Relaxed crystal structures

PrOs2Si2 (I4/mmm), relaxed in PBE:
{"group": "I4/mmm", "cell": {"a": 4.208, "c": 10.015}, "sites": [["Pr", "2a", 0, 0, 0], ["Os", "4d", 0, 0.5, 0.25], ["Si", "4e", 0, 0, 0.3673]]}

PrPtSi (I41md), relaxed in PBE:
{"group": "I4_1md", "cell": {"a": 4.252, "c": 14.515}, "sites": [["Pr", "4a", 0, 0, 0], ["Pt", "4a", 0, 0, 0.5876], ["Si", "4a", 0, 0, 0.4193]]}

PrRh2Si2 (I4/mmm), relaxed in PBE:
{"group": "I4/mmm", "cell": {"a": 4.116, "c": 10.249}, "sites": [["Pr", "2a", 0, 0, 0], ["Rh", "4d", 0, 0.5, 0.25], ["Si", "4e", 0, 0, 0.3741]]}

PrIrSi (P213), relaxed in PBE:
{"group": "P2_13", "cell": {"a": 6.386}, "sites": [["Pr", "4a", 0.1232, 0.1232, 0.1232], ["Ir", "4a", 0.4289, 0.4289, 0.4289], ["Si", "4a", 0.8369, 0.8369, 0.8369]]}

PrRu4Si2 (Cmmm), no spin, relaxed in PBE:
{"group": "Cmmm", "cell": {"a": 4.799, "b": 12.902, "c": 4.363}, "sites": [["Pr", "2a", 0, 0, 0], ["Ru", "4f", 0.25, 0.25, 0.5], ["Ru", "4i", 0, 0.3149, 0], ["Si", "4j", 0, 0.4124, 0.5]]}

PrRu4Si2 (Cmmm), no spin, relaxed in PBE:
{"group": "Cmmm", "cell": {"a": 4.036, "b": 14.101, "c": 4.001}, "sites": [["Pr", "2a", 0, 0, 0], ["Ru", "4j", 0, 0.1882, 0.5], ["Ru", "4i", 0, 0.3093, 0], ["Si", "4j", 0, 0.4101, 0.5]]}

PrAu2Si2 (I4/mmm), relaxed in PBE:
{"group": "I4/mmm", "cell": {"a": 4.347, "c": 10.317}, "sites": [["Pr", "2a", 0, 0, 0], ["Au", "4d", 0, 0.5, 0.25], ["Si", "4e", 0, 0, 0.3856]]}

PrScSi (I4/mmm), relaxed in PBE:
{"group": "I4/mmm", "cell": {"a": 4.315, "c": 15.998}, "sites": [["Pr", "4e", 0, 0, 0.3237], ["Sc", "4c", 0, 0.5, 0], ["Si", "4e", 0, 0, 0.1204]]}

PrPd2Si2 (I4/mmm), relaxed in PBE:
{"group": "I4/mmm", "cell": {"a": 4.262, "c": 9.981}, "sites": [["Pr", "2a", 0, 0, 0], ["Pd", "4d", 0, 0.5, 0.25], ["Si", "4e", 0, 0, 0.3799]]}

PrFeSi (P4/nmm), relaxed in PBE:
{"group": "P4/nmm", "origin": 2, "cell": {"a": 4.066, "c": 7.102}, "sites": [["Pr", "2c", 0.25, 0.25, 0.6862], ["Fe", "2a", 0.75, 0.25, 0], ["Si", "2c", 0.25, 0.25, 0.1577]]}
